Relaxed structures: P4/mmm TiAl(110) on Fm-3m ScS(100)

4 cells of TiAl(110) on 5 of ScS(100), with [001] along [01-3]; the film is strained by +3.7% and +1.3% in the plane and −2.4% along its normal. The learned potential PET-MAD placed the film on the substrate, for up to three pairs of terminations. DFT then relaxed up to 6 Å on each side of the interface, with the rest of the substrate held and the rest of the film rigid, and the same atoms of each slab alone.

The interface (24 Al, 25 S, 25 Sc and 24 Ti atoms), relaxed in r2SCAN+rVV10:
98
Lattice="3.6805 7.3609 0 -7.3609 3.6805 0 0 0 35.84" pbc="T T F"
S -1.841 1.835 6.617
S -5.521 5.516 6.617
S -1.84 5.516 6.617
S 1.84 5.516 6.617
S -1.84 9.196 6.617
Sc -3.681 3.675 6.923
Sc 0 3.675 6.923
Sc -3.681 7.355 6.923
Sc 0 7.355 6.923
Sc -3.681 11.036 6.923
Sc -1.839 1.836 9.302
Sc -5.52 5.517 9.302
Sc -1.839 5.517 9.302
Sc 1.841 5.517 9.302
Sc -1.839 9.197 9.302
S -3.682 3.676 9.385
S -0.001 3.676 9.385
S -3.682 7.356 9.385
S -0.001 7.356 9.385
S -3.682 11.037 9.385
Sc 0 0 11.928
S -1.84 1.84 11.928
Sc -3.681 3.68 11.928
Sc 0 3.681 11.928
S -5.521 5.521 11.928
S -1.84 5.521 11.928
S 1.84 5.521 11.928
Sc -3.681 7.361 11.928
Sc 0 7.361 11.928
S -1.84 9.201 11.928
Sc -1.84 1.841 14.491
S -7.336 3.683 14.508
S -3.705 3.679 14.508
S 0.003 3.708 14.534
S -0.003 7.334 14.535
S -3.68 7.362 14.538
Sc -5.539 5.549 14.611
Sc -1.877 5.498 14.621
Sc 1.877 5.544 14.621
Sc -1.822 9.174 14.61
S -1.837 1.841 16.994
Sc -3.757 3.594 17.077
Sc -7.28 3.764 17.076
Sc -0.074 3.78 17.148
Sc 0.074 7.268 17.15
Sc -3.681 7.363 17.143
S -1.971 5.456 17.189
S -5.581 5.64 17.182
S 1.969 5.589 17.189
S -1.781 9.084 17.18
Al -1.849 1.849 19.531
Ti 1.14 2.698 19.618
Ti -2.72 4.784 19.633
Ti 2.713 6.269 19.633
Ti -1.145 8.357 19.617
Al -5.525 3.687 19.729
Al -0.004 5.526 19.796
Al -3.684 7.367 19.968
Al -0.016 0.913 21.515
Al -3.674 2.78 21.517
Ti -0.961 3.599 21.549
Ti 0.952 7.456 21.548
Al 1.806 4.605 21.618
Al -1.813 6.449 21.618
Ti -4.658 5.45 21.661
Ti -2.712 9.285 21.662
Al -1.844 1.847 23.506
Ti 0.888 2.755 23.536
Ti -2.75 4.573 23.535
Al -0.004 5.527 23.484
Ti 2.742 6.482 23.535
Al -3.684 7.368 23.515
Ti -0.896 8.299 23.536
Al -5.525 3.687 23.555
Al -0.004 0.926 25.455
Al -3.684 2.766 25.455
Ti -0.924 3.687 25.454
Al 1.836 4.607 25.455
Ti -4.604 5.527 25.454
Al -1.844 6.447 25.455
Ti 0.916 7.368 25.454
Ti -2.764 9.208 25.454
Al -1.843 1.846 27.413
Ti 0.918 2.764 27.363
Al -5.524 3.686 27.413
Ti -2.762 4.604 27.363
Al -0.003 5.527 27.413
Ti 2.759 6.444 27.363
Al -3.683 7.367 27.413
Ti -0.922 8.284 27.363
Al -0.007 0.926 29.303
Al -3.687 2.766 29.303
Ti -0.926 3.686 29.282
Al 1.834 4.606 29.303
Ti -4.606 5.526 29.282
Al -1.847 6.446 29.303
Ti 0.914 7.366 29.282
Ti -2.766 9.207 29.282

The strained slab of P4/mmm TiAl(110) alone (24 Al and 24 Ti atoms), relaxed in r2SCAN+rVV10:
48
Lattice="3.6805 7.3609 0 -7.3609 3.6805 0 0 0 23.04" pbc="T T F"
Al -1.845 1.852 6.712
Ti 0.915 2.772 6.729
Al -5.526 3.692 6.712
Ti -2.766 4.612 6.729
Al -0.005 5.532 6.712
Ti 2.755 6.453 6.729
Al -3.685 7.373 6.712
Ti -0.925 8.293 6.729
Al -0.004 0.931 8.572
Al -3.684 2.771 8.572
Ti -0.923 3.691 8.638
Al 1.836 4.612 8.572
Ti -4.604 5.532 8.638
Al -1.844 6.452 8.572
Ti 0.917 7.372 8.638
Ti -2.764 9.212 8.639
Al -1.843 1.851 10.544
Al -5.523 3.691 10.544
Al -0.002 5.531 10.544
Al -3.683 7.372 10.544
Ti 0.918 2.771 10.552
Ti -2.763 4.611 10.552
Ti 2.758 6.451 10.552
Ti -0.922 8.291 10.552
Al -0.001 0.93 12.474
Al -3.682 2.77 12.474
Ti -0.921 3.691 12.473
Al 1.839 4.61 12.474
Ti -4.602 5.531 12.473
Al -1.842 6.45 12.474
Ti 0.919 7.371 12.473
Ti -2.761 9.211 12.473
Al -1.841 1.849 14.432
Ti 0.921 2.767 14.382
Al -5.521 3.69 14.432
Ti -2.76 4.607 14.382
Al -0.001 5.53 14.432
Ti 2.761 6.448 14.382
Al -3.681 7.37 14.432
Ti -0.919 8.288 14.382
Al -0.004 0.929 16.322
Al -3.684 2.769 16.322
Ti -0.923 3.689 16.301
Al 1.836 4.61 16.322
Ti -4.604 5.53 16.301
Al -1.844 6.45 16.322
Ti 0.917 7.37 16.301
Ti -2.764 9.21 16.301
